Relaxed structures from a DFT study of Nb on Si's site in SiO2 (P3221)

They can include metastable forms and reference structures, such as a clean host or a free molecule. Learned potentials proposed many of the starting structures, and made any amorphous part.

A periodic cell (NbO96Si47, charge +1), relaxed in HSE06:
144
Lattice="-12.4556 4.3147 0 -2.4911 -12.9442 0 7.4733 4.3147 10.9336" pbc="T T T"
Si -3.663 -6.379 0.037
Si -1.233 -2.043 0.035
O -4.81 -10.441 0.555
O -12.03 -6.058 0.609
O -7.167 -6.1 0.656
O -2.235 -6.113 0.729
O -9.74 -1.794 0.705
O -4.768 -1.798 0.703
O -7.262 2.487 0.692
O -12.27 2.558 0.74
O -1.987 -11.211 1.055
O -12.21 -2.555 1.125
O -7.255 -2.519 1.099
O -9.766 1.812 1.092
O -4.769 1.789 1.07
O -9.614 -6.827 1.176
O -4.709 -6.847 1.173
O -2.292 -2.509 1.161
Nb -3.622 -10.988 1.82
Si -6.162 -6.588 1.822
Si -1.159 -6.562 1.84
Si -11.061 -6.549 1.818
Si -3.746 -2.325 1.828
Si -8.667 -2.247 1.822
Si -6.192 2.038 1.806
Si -11.169 2.089 1.824
O -6.662 -7.976 2.473
O -11.627 -7.9 2.488
O -4.229 -3.718 2.469
O -9.138 -3.604 2.548
O -6.628 0.668 2.522
O -1.653 -7.918 2.579
O 0.829 -3.581 2.557
O -1.763 0.434 2.587
O -11.006 -5.398 2.941
O -8.524 -1.089 2.938
O 1.429 -1.038 2.909
O -6.045 3.195 2.916
O -6.086 -5.471 2.986
O -1.014 -5.408 2.951
O -3.69 -1.241 3.038
O -3.495 -9.685 3.084
Si -7.592 -8.646 3.61
Si -5.15 -4.337 3.645
Si -7.578 0.003 3.647
Si -10.069 4.361 3.615
Si -10.065 -4.304 3.664
Si -0.083 -4.306 3.668
Si -2.537 -8.527 3.768
Si -2.766 -0.16 3.763
O -8.513 -7.538 4.32
O -6.059 -3.194 4.323
O -8.501 1.138 4.324
O -3.616 1.065 4.346
O 1.433 1.177 4.281
O -3.544 -7.467 4.398
O -11.005 -3.216 4.39
O -1.041 -3.224 4.382
O -4.148 3.597 4.711
O -9.162 3.656 4.744
O -9.138 -5.023 4.77
O -4.208 -4.97 4.793
O 0.863 -4.999 4.773
O -6.652 -0.683 4.779
O -1.628 -9.264 4.861
O -1.785 -0.75 4.872
Si -8.66 2.288 5.443
Si -8.649 -6.396 5.451
Si 1.321 -6.364 5.497
Si -3.698 -6.309 5.516
Si -6.154 -2.055 5.464
Si -1.179 -2.098 5.521
Si -3.705 2.246 5.462
Si 1.32 2.257 5.485
O -2.258 2.467 6.128
O -7.228 -6.138 6.161
O -2.254 -6.057 6.17
O -9.716 -1.802 6.221
O -4.708 -1.817 6.152
O 0.252 -1.752 6.163
O 2.744 2.459 6.19
O -7.246 2.564 6.163
O -4.739 -6.813 6.635
O 0.229 -6.804 6.6
O -7.208 -2.518 6.597
O 2.731 -2.51 6.556
O -4.765 1.832 6.596
O 0.226 1.753 6.553
O -7.217 6.055 6.564
O -2.206 -2.582 6.657
Si -6.186 -6.579 7.306
Si -1.204 -6.55 7.288
Si -8.628 -2.269 7.314
Si -3.658 -2.295 7.289
Si 1.315 -2.248 7.272
Si -1.197 2.022 7.265
Si 3.828 1.997 7.29
Si -6.195 2.098 7.292
O -4.132 -3.698 7.918
O 0.79 -3.618 7.94
O -1.7 -7.917 7.978
O -9.105 -3.635 8.029
O 3.345 0.646 8.014
O -6.676 0.726 7.988
O -1.691 0.667 7.981
O -4.178 5.008 8.023
O -6.08 -5.411 8.416
O -1.107 -5.392 8.405
O 3.973 -5.442 8.45
O -3.548 -1.149 8.427
O 1.456 -1.128 8.42
O -6.074 3.243 8.42
O -1.059 3.197 8.36
O 3.974 3.163 8.395
Si 2.368 -8.646 9.097
Si -5.064 -4.344 9.055
Si -0.166 -4.269 9.06
Si -7.568 0.014 9.119
Si -2.618 -0.014 9.115
Si 2.39 -0.025 9.128
Si -5.127 4.329 9.137
Si -0.135 4.301 9.083
O 1.361 -7.54 9.72
O -5.928 -3.145 9.703
O -1.07 -3.158 9.784
O -3.558 1.102 9.8
O 1.445 1.085 9.809
O -6.058 5.449 9.839
O -1.086 5.381 9.808
O 3.939 -3.241 9.87
O -4.157 -5.025 10.195
O 0.76 -4.982 10.177
O -6.592 -0.656 10.236
O 0.813 3.605 10.188
O -1.679 -0.667 10.255
O 3.312 -0.712 10.259
O -4.208 3.615 10.254
O 5.74 3.664 10.302
Si 1.179 -6.382 10.81
Si -5.952 -2.004 10.816
Si -1.144 -2.026 10.932
Si -3.687 2.248 10.931
Si 1.286 2.248 10.914
Si -1.209 6.549 10.911

A periodic cell (NbO96Si47, net moment 1 μB), relaxed in HSE06:
144
Lattice="-12.4556 4.3147 0 -2.4911 -12.9442 0 7.4733 4.3147 10.9336" pbc="T T T"
Si -6.157 -10.666 0.019
Si -3.696 -6.361 0.026
Si -11.187 -2.07 0.004
Si -8.633 2.253 0.011
Si -1.197 -1.989 0.082
O -4.74 -2.087 0.44
O -4.702 -10.368 0.643
O -12.135 -6.086 0.656
O -7.223 -6.121 0.667
O -2.279 -6.073 0.735
O -9.764 -1.797 0.713
O -7.201 2.507 0.713
O -12.219 2.58 0.764
O -2.17 -11.039 1.063
O -9.689 -6.865 1.099
O -4.751 -6.848 1.145
O -12.252 -2.534 1.123
O -7.263 -2.536 1.082
O -9.718 1.817 1.122
O -2.258 -2.465 1.205
O -4.681 1.822 1.193
Si -3.614 -10.862 1.732
Si -3.789 -2.355 1.706
Si -11.11 -6.573 1.804
Si -6.193 -6.592 1.815
Si -1.209 -6.561 1.84
Si -8.672 -2.25 1.811
Si -11.134 2.078 1.846
Si -6.14 2.06 1.846
O -1.555 0.641 2.31
O -6.693 -7.954 2.514
O -11.625 -7.923 2.522
O -1.714 -7.92 2.54
O -4.19 -3.703 2.494
O -9.133 -3.606 2.545
O 0.829 -3.61 2.532
O -6.607 0.675 2.515
O -3.95 -1.078 2.673
O -3.538 -9.776 2.929
O -10.984 -5.417 2.922
O -6.095 -5.445 2.945
O -8.507 -1.084 2.913
O -1.044 -5.409 2.954
O 1.471 -1.1 2.975
O -6.052 3.205 2.981
Si -2.629 -8.653 3.648
Si -5.127 -4.359 3.634
Si -10.081 -4.3 3.649
Si -0.109 -4.298 3.65
Si -7.546 -0.009 3.631
Si -7.621 -8.606 3.661
Nb -2.741 0.005 3.652
Si -10.048 4.328 3.659
O -8.564 -7.486 4.333
O -11.034 -3.195 4.331
O -6.043 -3.242 4.344
O -1.058 -3.19 4.341
O -8.452 1.124 4.329
O -3.592 -7.583 4.371
O 1.472 1.112 4.369
O -3.914 1.08 4.681
O -1.676 -9.328 4.76
O -4.198 -5.059 4.751
O -9.175 -4.98 4.797
O 0.827 -4.988 4.771
O -6.638 -0.723 4.753
O -9.122 3.626 4.779
O -4.192 3.706 4.813
O -1.513 -0.642 4.951
Si -8.692 -6.357 5.48
Si -3.722 -6.416 5.476
Si 1.3 -6.366 5.463
Si -6.154 -2.085 5.461
Si -1.11 -2.092 5.528
Si -8.594 2.265 5.456
Si 1.304 2.264 5.483
Si -3.765 2.379 5.619
O -4.703 -1.845 6.134
O -2.238 2.533 6.117
O -7.172 2.59 6.145
O -7.271 -6.102 6.194
O -2.297 -6.137 6.175
O 0.35 -1.955 6.173
O -9.729 -1.817 6.177
O 2.71 2.547 6.214
O -4.794 -6.87 6.596
O 0.216 -6.831 6.562
O -2.202 -2.557 6.622
O 2.848 -2.591 6.592
O -7.221 -2.519 6.592
O 0.226 1.793 6.586
O -7.266 6.099 6.589
O -4.696 2.117 6.902
Si -6.21 -6.582 7.311
Si -1.205 -6.577 7.276
Si 1.414 -2.383 7.292
Si -3.648 -2.287 7.28
Si -8.647 -2.247 7.296
Si -1.206 2.064 7.269
Si 3.781 2.068 7.32
Si -6.223 2.2 7.389
O -1.674 -7.94 7.991
O 3.327 -7.906 8.041
O -4.137 -3.655 7.972
O 0.922 -3.738 8.008
O -1.714 0.716 7.985
O 3.279 0.715 8.036
O -6.688 0.784 7.984
O -4.25 5.018 8.025
O -6.031 -5.426 8.422
O -1.062 -5.417 8.387
O 3.951 -5.384 8.39
O 1.507 -1.216 8.388
O -3.552 -1.114 8.385
O -1.095 3.237 8.373
O 3.954 3.229 8.424
O -6.255 3.334 8.535
Si 2.376 -8.603 9.142
Si -5.067 -4.329 9.103
Si -0.107 -4.334 9.099
Si -7.575 0.037 9.101
Si -2.629 -0.002 9.103
Si 2.336 -0.045 9.102
Si -0.125 4.3 9.092
Si -5.176 4.356 9.172
O -1.032 -3.183 9.744
O 1.238 0.972 9.708
O 1.412 -7.509 9.832
O -5.979 -3.197 9.792
O -3.571 1.08 9.832
O -1.032 5.396 9.845
O 3.936 -3.214 9.856
O -6.042 5.487 9.906
O -6.562 -0.652 10.148
O -4.126 -5.019 10.218
O -1.685 -0.696 10.213
O 0.813 3.547 10.164
O -4.218 3.6 10.227
O 0.76 -5.006 10.277
O 3.259 -0.687 10.263
O 5.784 3.675 10.29
Si 1.228 2.14 10.821
Si -1.175 -2.062 10.897
Si -6.082 -2.006 10.873

A periodic cell (NbO96Si47, charge -1, net moment 2 μB), relaxed in HSE06:
144
Lattice="-12.4556 4.3147 0 -2.4911 -12.9442 0 7.4733 4.3147 10.9336" pbc="T T T"
Si -3.694 -6.366 0.002
Si -8.791 -6.278 0.041
Si -6.227 -2.095 0.015
Si -11.189 -2.039 -0.001
Si -6.087 -10.73 0.083
O -7.251 -6.164 0.568
O -12.14 -5.984 0.648
O -4.605 -10.682 0.711
O -2.288 -6.081 0.737
O -9.775 -1.796 0.731
O -4.798 -1.823 0.71
O -7.187 2.444 0.68
O -12.213 2.485 0.712
O -2.091 -11.205 1.149
O -4.769 -6.837 1.103
O -12.263 -2.529 1.101
O -7.297 -2.539 1.144
O -2.277 -2.514 1.09
O -9.699 1.77 1.111
O -4.674 1.696 1.185
O -9.667 -6.519 1.388
Si -6.225 -6.562 1.742
Si -3.537 -11.028 1.838
Si -1.21 -6.551 1.84
Si -3.696 -2.249 1.805
Si -6.118 2.015 1.814
Si -11.117 2.056 1.82
Si -11.183 -6.411 1.878
Si -8.716 -2.254 1.858
O -6.69 -7.881 2.539
O -11.699 -7.819 2.454
O -4.157 -3.604 2.537
O -6.62 0.666 2.538
O -1.703 -7.901 2.567
O -9.255 -3.568 2.615
O 0.847 -3.595 2.573
O -1.498 0.567 2.594
O -6.109 -5.345 2.809
O -3.474 -9.832 2.909
O -1.037 -5.379 2.932
O -3.543 -1.07 2.893
O 1.491 -1.078 2.911
O -6.021 3.206 2.906
O -11.222 -5.299 3.049
O -8.535 -1.081 2.952
Si -2.63 -8.678 3.635
Si -7.605 -8.622 3.632
Si -5.13 -4.336 3.593
Si -2.585 -0.012 3.637
Si -10.035 4.358 3.597
Si -10.184 -4.271 3.736
Si -0.11 -4.29 3.672
Si -7.559 -0.01 3.653
O -3.709 -7.674 4.284
O -3.509 1.152 4.263
O -8.557 -7.554 4.374
O -6.025 -3.249 4.375
O -1.059 -3.188 4.369
O -8.465 1.114 4.361
O 1.478 1.073 4.403
O -11.088 -3.196 4.511
O -8.955 3.69 4.589
O -4.209 -5.121 4.654
O -4.17 3.63 4.748
O -1.689 -9.342 4.764
O -9.214 -5.038 4.775
O 0.804 -4.988 4.793
O -6.619 -0.723 4.756
O -1.772 -0.704 4.832
Si -3.742 -6.482 5.372
Si -3.651 2.265 5.424
Si -8.537 2.356 5.387
Si -8.701 -6.391 5.478
Si -6.139 -2.08 5.482
Si -1.168 -2.035 5.498
Si 1.305 2.255 5.49
Si 1.246 -6.314 5.59
O -2.26 -6.333 5.954
O 0.282 -1.674 6.087
O -2.224 2.52 6.125
O -7.107 2.565 6.099
O -7.279 -6.107 6.185
O -9.746 -1.768 6.225
O -4.708 -1.826 6.183
O 2.718 2.552 6.203
O 2.836 -2.25 6.516
O -4.781 -6.846 6.551
O -7.236 -2.513 6.584
O -4.683 1.767 6.565
O 0.237 1.785 6.606
O -7.265 6.079 6.603
O 0.186 -6.713 6.733
O -2.187 -2.51 6.658
Si 1.369 -2.205 7.176
Si -6.182 -6.555 7.283
Si -1.354 -6.63 7.272
Si -3.637 -2.264 7.325
Si -8.653 -2.243 7.305
Si -1.207 2.027 7.279
Si -6.108 2.061 7.261
Si 3.778 2.066 7.317
O 1 -3.662 7.653
O -1.74 -8.094 7.885
O 3.326 -7.922 8.016
O -4.136 -3.644 7.974
O -6.64 0.714 7.971
O -1.721 0.659 7.95
O 3.261 0.718 8.022
O -4.154 5.028 8.011
O -1.607 -5.524 8.368
O -6.022 -5.396 8.39
O 3.962 -5.402 8.413
O -3.568 -1.1 8.442
O 1.415 -1.119 8.388
O -1.128 3.142 8.44
O -5.989 3.209 8.39
O 3.952 3.219 8.426
Si 2.382 -8.608 9.131
Si -5.046 -4.327 9.107
Nb -0.174 -4.301 9.106
Si -7.561 0.019 9.106
Si -2.643 0.034 9.124
Si 2.33 -0.021 9.114
Si -5.096 4.334 9.116
Si -0.148 4.255 9.08
O 1.423 -7.525 9.824
O -5.953 -3.19 9.806
O 3.968 -3.191 9.815
O -3.597 1.179 9.755
O -6.057 5.434 9.795
O -1.062 5.37 9.799
O -1.59 -3.115 9.932
O 1.376 1.049 9.85
O -4.167 -5.051 10.24
O -6.646 -0.689 10.23
O 3.292 -0.694 10.221
O 0.782 3.573 10.213
O 5.823 3.641 10.241
O -1.723 -0.526 10.319
O -4.192 3.668 10.273
O 1.019 -4.962 10.53
Si -6.09 -2.036 10.918
Si 6.288 2.263 10.931
Si -1.151 6.532 10.913

A periodic cell (NbO96Si47, charge +1), relaxed in DD-r2SCAN (41.7% exact exchange):
144
Lattice="-12.2604 4.2471 0 -2.4521 -12.7414 0 7.3562 4.2471 10.7833" pbc="T T T"
Si -3.597 -6.251 0.033
Si -8.471 -6.217 0.002
Si -1.202 -1.989 0.032
O -4.683 -10.272 0.514
O -11.796 -5.952 0.57
O -7.013 -5.999 0.619
O -7.096 2.454 0.644
O -2.158 -6.008 0.681
O -9.541 -1.761 0.659
O -4.647 -1.763 0.658
O -12.031 2.522 0.688
O -1.901 -11.042 1.075
O -11.975 -2.51 1.145
O -7.092 -2.478 1.123
O -9.562 1.783 1.12
O -4.64 1.767 1.101
O -9.422 -6.715 1.195
O -4.593 -6.741 1.189
O -2.212 -2.469 1.18
Nb -3.545 -10.844 1.8
Si -10.878 -6.462 1.794
Si -6.052 -6.502 1.799
Si -1.134 -6.48 1.813
Si -3.674 -2.304 1.803
Si -8.518 -2.232 1.799
Si -10.982 2.035 1.798
Si -6.079 1.99 1.785
O -6.575 -7.884 2.411
O -11.466 -7.81 2.419
O -4.183 -3.69 2.405
O -1.66 -7.837 2.498
O -9.017 -3.589 2.476
O 0.786 -3.566 2.479
O -1.743 0.374 2.526
O -6.548 0.624 2.455
O -10.861 -5.348 2.938
O -8.415 -1.109 2.937
O 1.38 -1.058 2.906
O -5.977 3.114 2.916
O -6.009 -5.418 2.977
O -1.028 -5.366 2.953
O -3.658 -1.252 3.026
O -3.474 -9.571 3.084
Si -7.5 -8.502 3.564
Si -5.092 -4.264 3.596
Si -9.936 -4.23 3.615
Si -0.116 -4.235 3.616
Si -7.485 0.005 3.6
Si -9.937 4.296 3.565
Si -2.527 -8.393 3.711
Si -2.747 -0.154 3.712
O -8.408 -7.372 4.226
O -5.989 -3.107 4.232
O -3.573 1.096 4.241
O -8.396 1.156 4.234
O 1.381 1.196 4.188
O -3.51 -7.308 4.304
O -10.86 -3.114 4.288
O -1.058 -3.125 4.278
O -9.023 -4.896 4.748
O 0.819 -4.869 4.748
O -6.565 -0.631 4.749
O -9.038 3.642 4.714
O -4.109 3.589 4.69
O -1.617 -9.076 4.82
O -4.157 -4.846 4.759
O -1.789 -0.696 4.85
Si -8.501 -6.266 5.38
Si -3.624 -6.182 5.441
Si 1.311 -6.233 5.421
Si -6.046 -2.001 5.39
Si -1.155 -2.04 5.445
Si -3.632 2.235 5.385
Si 1.314 2.249 5.406
Si -8.514 2.276 5.371
O -7.067 -6.029 6.04
O -4.592 -1.786 6.037
O 0.287 -1.722 6.043
O -2.178 2.434 6.012
O -7.087 2.524 6.044
O -2.171 -5.955 6.052
O -9.519 -1.763 6.097
O 2.752 2.425 6.06
O 0.272 -6.697 6.549
O -7.053 -2.481 6.541
O 2.73 -2.466 6.506
O 0.269 1.733 6.499
O -4.645 1.792 6.535
O -7.053 5.964 6.518
O -4.619 -6.697 6.58
O -2.13 -2.548 6.599
Si -6.076 -6.49 7.206
Si -1.171 -6.467 7.191
Si -8.483 -2.252 7.213
Si -3.589 -2.28 7.191
Si 1.301 -2.231 7.175
Si 3.78 1.947 7.19
Si -6.082 2.039 7.19
Si -1.165 1.973 7.167
O -1.693 -7.833 7.831
O -4.087 -3.677 7.782
O 0.753 -3.597 7.8
O -1.682 0.619 7.839
O -6.588 0.67 7.844
O -8.994 -3.615 7.88
O 3.265 0.595 7.862
O -4.135 4.896 7.873
O -6.009 -5.359 8.339
O -1.112 -5.347 8.332
O -3.513 -1.165 8.345
O 1.398 -1.143 8.342
O -5.998 3.149 8.338
O -1.069 3.112 8.286
O 3.879 3.076 8.321
O 3.886 -5.393 8.371
Si -5.012 -4.269 8.936
Si -0.189 -4.202 8.941
Si 2.3 -8.509 8.975
Si -7.475 0.014 8.996
Si -2.599 -0.013 8.991
Si 2.322 -0.019 9.001
Si -0.16 4.24 8.96
Si -5.07 4.262 9.009
O -5.859 -3.049 9.534
O 1.314 -7.387 9.562
O -1.079 -3.072 9.624
O -3.526 1.121 9.634
O 1.397 1.117 9.634
O -1.095 5.348 9.634
O 3.851 -3.144 9.693
O -5.99 5.398 9.668
O -4.119 -4.896 10.101
O 0.732 -4.862 10.077
O -6.516 -0.605 10.138
O -1.668 -0.615 10.148
O -4.157 3.601 10.145
O 0.774 3.599 10.091
O 3.234 -0.654 10.153
O 5.632 3.647 10.191
Si 1.179 -6.256 10.67
Si -5.847 -1.945 10.669
Si -3.616 2.237 10.781
Si 1.279 2.242 10.765
Si -1.176 6.476 10.765

A periodic cell (NbO96Si47, net moment 1 μB), relaxed in DD-r2SCAN (41.7% exact exchange):
144
Lattice="-12.2604 4.2471 0 -2.4521 -12.7414 0 7.3562 4.2471 10.7833" pbc="T T T"
Si -6.04 -10.475 0.016
Si -3.62 -6.234 0.023
Si -10.993 -2.011 0.008
Si -8.477 2.25 0.008
Si -1.166 -1.93 0.078
O -4.62 -2.037 0.395
O -4.575 -10.206 0.596
O -11.892 -5.987 0.615
O -7.058 -6.024 0.621
O -2.19 -5.972 0.684
O -9.554 -1.762 0.662
O -11.982 2.543 0.716
O -7.037 2.481 0.67
O -2.081 -10.879 1.086
O -9.486 -6.756 1.122
O -7.092 -2.498 1.105
O -9.516 1.788 1.135
O -4.625 -6.738 1.164
O -12.005 -2.481 1.156
O -2.185 -2.419 1.218
O -4.556 1.796 1.21
Si -3.536 -10.721 1.704
Si -3.72 -2.346 1.675
Si -10.918 -6.49 1.783
Si -6.077 -6.511 1.788
Si -1.175 -6.471 1.818
Si -8.515 -2.234 1.785
Si -10.944 2.024 1.816
Si -6.024 2.016 1.822
O -1.544 0.588 2.241
O -6.599 -7.871 2.443
O -4.143 -3.706 2.403
O -6.52 0.635 2.444
O -11.457 -7.838 2.454
O -1.707 -7.83 2.466
O -9.008 -3.589 2.469
O 0.796 -3.593 2.456
O -3.922 -1.126 2.682
O -3.5 -9.667 2.916
O -10.835 -5.367 2.922
O -6.023 -5.402 2.941
O -8.39 -1.103 2.91
O -1.06 -5.351 2.955
O 1.431 -1.124 2.969
O -5.97 3.124 2.978
Si -7.521 -8.459 3.612
Si -2.613 -8.518 3.592
Si -5.065 -4.294 3.575
Si -9.945 -4.227 3.597
Si -0.133 -4.221 3.599
Si -7.445 -0.003 3.581
Nb -2.727 0.008 3.601
Si -9.912 4.259 3.61
O -8.453 -7.315 4.226
O -10.879 -3.096 4.232
O -5.96 -3.149 4.237
O -1.055 -3.082 4.247
O -8.34 1.145 4.237
O -3.563 -7.429 4.272
O 1.422 1.129 4.27
O -3.891 1.138 4.564
O -1.67 -9.141 4.725
O -4.145 -4.937 4.715
O 0.793 -4.861 4.741
O -6.542 -0.667 4.721
O -9.05 -4.852 4.769
O -8.995 3.611 4.752
O -4.148 3.721 4.797
O -1.503 -0.579 4.924
Si -3.646 -6.293 5.397
Si -8.539 -6.227 5.4
Si 1.299 -6.235 5.386
Si -6.032 -2.029 5.376
Si 1.295 2.25 5.403
Si -8.442 2.253 5.384
Si -1.067 -2.021 5.454
Si -3.698 2.381 5.544
O -2.208 -6.04 6.046
O -9.522 -1.774 6.05
O -4.57 -1.811 6.004
O -2.167 2.498 5.998
O -7.009 2.551 6.031
O -7.106 -5.997 6.068
O 0.401 -1.906 6.051
O 2.715 2.506 6.085
O -4.667 -6.758 6.541
O 0.269 -6.721 6.509
O -7.052 -2.481 6.527
O 2.855 -2.548 6.541
O 0.264 1.769 6.528
O -7.1 6.004 6.53
O -2.11 -2.512 6.568
O -4.578 2.08 6.838
Si -6.097 -6.492 7.209
Si -1.166 -6.497 7.172
Si 1.409 -2.364 7.193
Si -3.568 -2.27 7.175
Si -8.489 -2.23 7.187
Si -1.179 2.014 7.167
Si 3.738 2.014 7.213
Si -6.105 2.144 7.287
O -1.664 -7.861 7.834
O -4.085 -3.636 7.82
O -6.587 0.732 7.843
O -1.71 0.67 7.842
O 3.256 -7.819 7.883
O 0.881 -3.717 7.857
O 3.21 0.663 7.882
O -4.203 4.912 7.883
O -5.957 -5.368 8.341
O -1.067 -5.375 8.311
O 3.88 -5.338 8.307
O 1.461 -1.238 8.317
O -3.519 -1.133 8.302
O 3.867 3.145 8.337
O -1.105 3.154 8.29
O -6.172 3.247 8.444
Si 2.316 -8.465 9.008
Si -5.006 -4.252 8.974
Si -0.127 -4.268 8.974
Si -7.474 0.04 8.977
Si -2.612 -0.001 8.98
Si 2.279 -0.043 8.976
Si -0.146 4.238 8.961
Si -5.117 4.293 9.046
O 1.203 0.999 9.544
O -5.9 -3.093 9.611
O -1.038 -3.103 9.58
O 1.37 -7.35 9.659
O 3.85 -3.119 9.678
O -3.541 1.096 9.673
O -5.976 5.441 9.733
O -1.029 5.366 9.664
O -4.078 -4.887 10.114
O -6.482 -0.593 10.061
O -1.673 -0.649 10.105
O 0.779 3.535 10.06
O -4.166 3.587 10.123
O 0.739 -4.885 10.167
O 3.193 -0.632 10.154
O 5.677 3.663 10.173
Si -1.139 -2.01 10.747
Si -5.967 -1.948 10.726
Si 1.228 2.134 10.672

A periodic cell (NbO96Si47, charge -1, net moment 2 μB), relaxed in DD-r2SCAN (41.7% exact exchange):
144
Lattice="-12.2604 4.2471 0 -2.4521 -12.7414 0 7.3562 4.2471 10.7833" pbc="T T T"
Si -3.632 -6.249 0
Si -11.003 -1.971 0
Si -6.117 -2.049 0.011
Si -5.979 -10.519 0.085
Si -8.645 -6.117 0.055
O -7.106 -6.037 0.539
O -11.911 -5.895 0.621
O -7.017 2.396 0.626
O -4.486 -10.472 0.654
O -2.211 -5.99 0.684
O -4.675 -1.805 0.658
O -9.579 -1.748 0.687
O -11.974 2.464 0.657
O -4.663 -6.723 1.124
O -12.024 -2.487 1.122
O -2.189 -2.473 1.118
O -9.498 1.743 1.119
O -2.023 -11.037 1.16
O -7.14 -2.5 1.161
O -4.541 1.66 1.21
O -9.478 -6.416 1.403
Si -6.126 -6.475 1.724
Si -3.477 -10.875 1.803
Si -1.183 -6.47 1.811
Si -8.57 -2.234 1.831
Si -3.625 -2.246 1.78
Si -10.927 2.007 1.785
Si -5.999 1.952 1.787
Si -10.994 -6.337 1.858
O -11.513 -7.745 2.393
O -6.622 -7.795 2.471
O -1.699 -7.822 2.487
O -4.11 -3.606 2.454
O 0.805 -3.573 2.49
O -9.139 -3.548 2.538
O -1.531 0.517 2.493
O -6.529 0.602 2.458
O -6.046 -5.302 2.824
O -3.442 -9.73 2.913
O -1.056 -5.329 2.922
O -3.525 -1.11 2.903
O 1.452 -1.097 2.902
O -5.953 3.107 2.903
O -11.068 -5.26 3.042
O -8.424 -1.102 2.954
Si -5.073 -4.266 3.548
Si -7.518 -8.494 3.587
Si -2.619 -8.544 3.581
Si -0.138 -4.218 3.613
Si -7.462 -0.005 3.602
Si -2.579 -0.016 3.581
Si -9.904 4.295 3.551
Si -10.05 -4.204 3.683
O -3.684 -7.512 4.175
O -8.348 1.155 4.245
O -3.486 1.158 4.178
O -8.46 -7.413 4.295
O -5.94 -3.136 4.272
O -1.067 -3.096 4.276
O 1.42 1.112 4.288
O -10.941 -3.107 4.41
O -4.165 -4.994 4.641
O -8.859 3.684 4.596
O -1.692 -9.145 4.739
O -9.083 -4.92 4.741
O 0.77 -4.868 4.75
O -6.54 -0.655 4.739
O -4.123 3.605 4.716
O -1.744 -0.641 4.785
Si -3.674 -6.365 5.292
Si -8.393 2.34 5.319
Si -8.552 -6.27 5.408
Si -6.026 -2.014 5.41
Si -1.128 -1.968 5.416
Si -3.584 2.244 5.352
Si 1.293 2.249 5.411
Si 1.236 -6.19 5.51
O -2.182 -6.25 5.822
O 0.335 -1.638 5.957
O -6.954 2.527 5.988
O -2.146 2.473 6.008
O -7.112 -6.011 6.058
O -4.59 -1.78 6.075
O -9.554 -1.736 6.104
O 2.719 2.518 6.078
O -4.654 -6.756 6.495
O -7.079 -2.48 6.523
O 2.842 -2.257 6.47
O -4.57 1.739 6.514
O 0.278 1.751 6.546
O -2.102 -2.445 6.599
O -7.104 6.003 6.563
O 0.218 -6.617 6.667
Si 1.362 -2.207 7.068
Si -1.326 -6.579 7.15
Si -6.067 -6.476 7.181
Si -8.508 -2.234 7.202
Si -3.559 -2.229 7.231
Si -6.004 2.009 7.169
Si -1.173 1.968 7.177
Si 3.724 2.023 7.221
O 0.94 -3.647 7.5
O -1.731 -8.035 7.727
O -4.073 -3.61 7.835
O -1.705 0.605 7.814
O -6.559 0.665 7.834
O 3.245 -7.844 7.862
O 3.182 0.672 7.869
O -4.113 4.912 7.866
O -1.618 -5.519 8.262
O 3.88 -5.367 8.337
O -5.935 -5.345 8.302
O 1.375 -1.157 8.297
O -5.927 3.126 8.314
O -3.537 -1.099 8.368
O -1.135 3.048 8.356
O 3.843 3.142 8.356
Si -0.167 4.177 8.949
Si 2.308 -8.462 9.007
Si -4.974 -4.256 8.979
Nb -0.242 -4.237 8.974
Si -7.47 0.013 8.986
Si 2.264 -0.028 8.981
Si -2.627 0.053 9.007
Si -5.048 4.274 8.993
O -5.874 -3.109 9.639
O 3.87 -3.116 9.649
O -3.566 1.221 9.581
O -1.067 5.31 9.624
O -5.99 5.4 9.623
O 1.383 -7.339 9.653
O 1.32 1.059 9.675
O -1.584 -2.963 9.761
O -4.098 -4.936 10.124
O -6.558 -0.643 10.128
O 3.218 -0.648 10.108
O 0.758 3.551 10.1
O 5.697 3.632 10.139
O -1.727 -0.435 10.235
O -4.157 3.664 10.174
O 0.952 -4.833 10.436
Si -5.983 -1.988 10.77
Si 6.2 2.26 10.78
Si -1.108 6.443 10.753
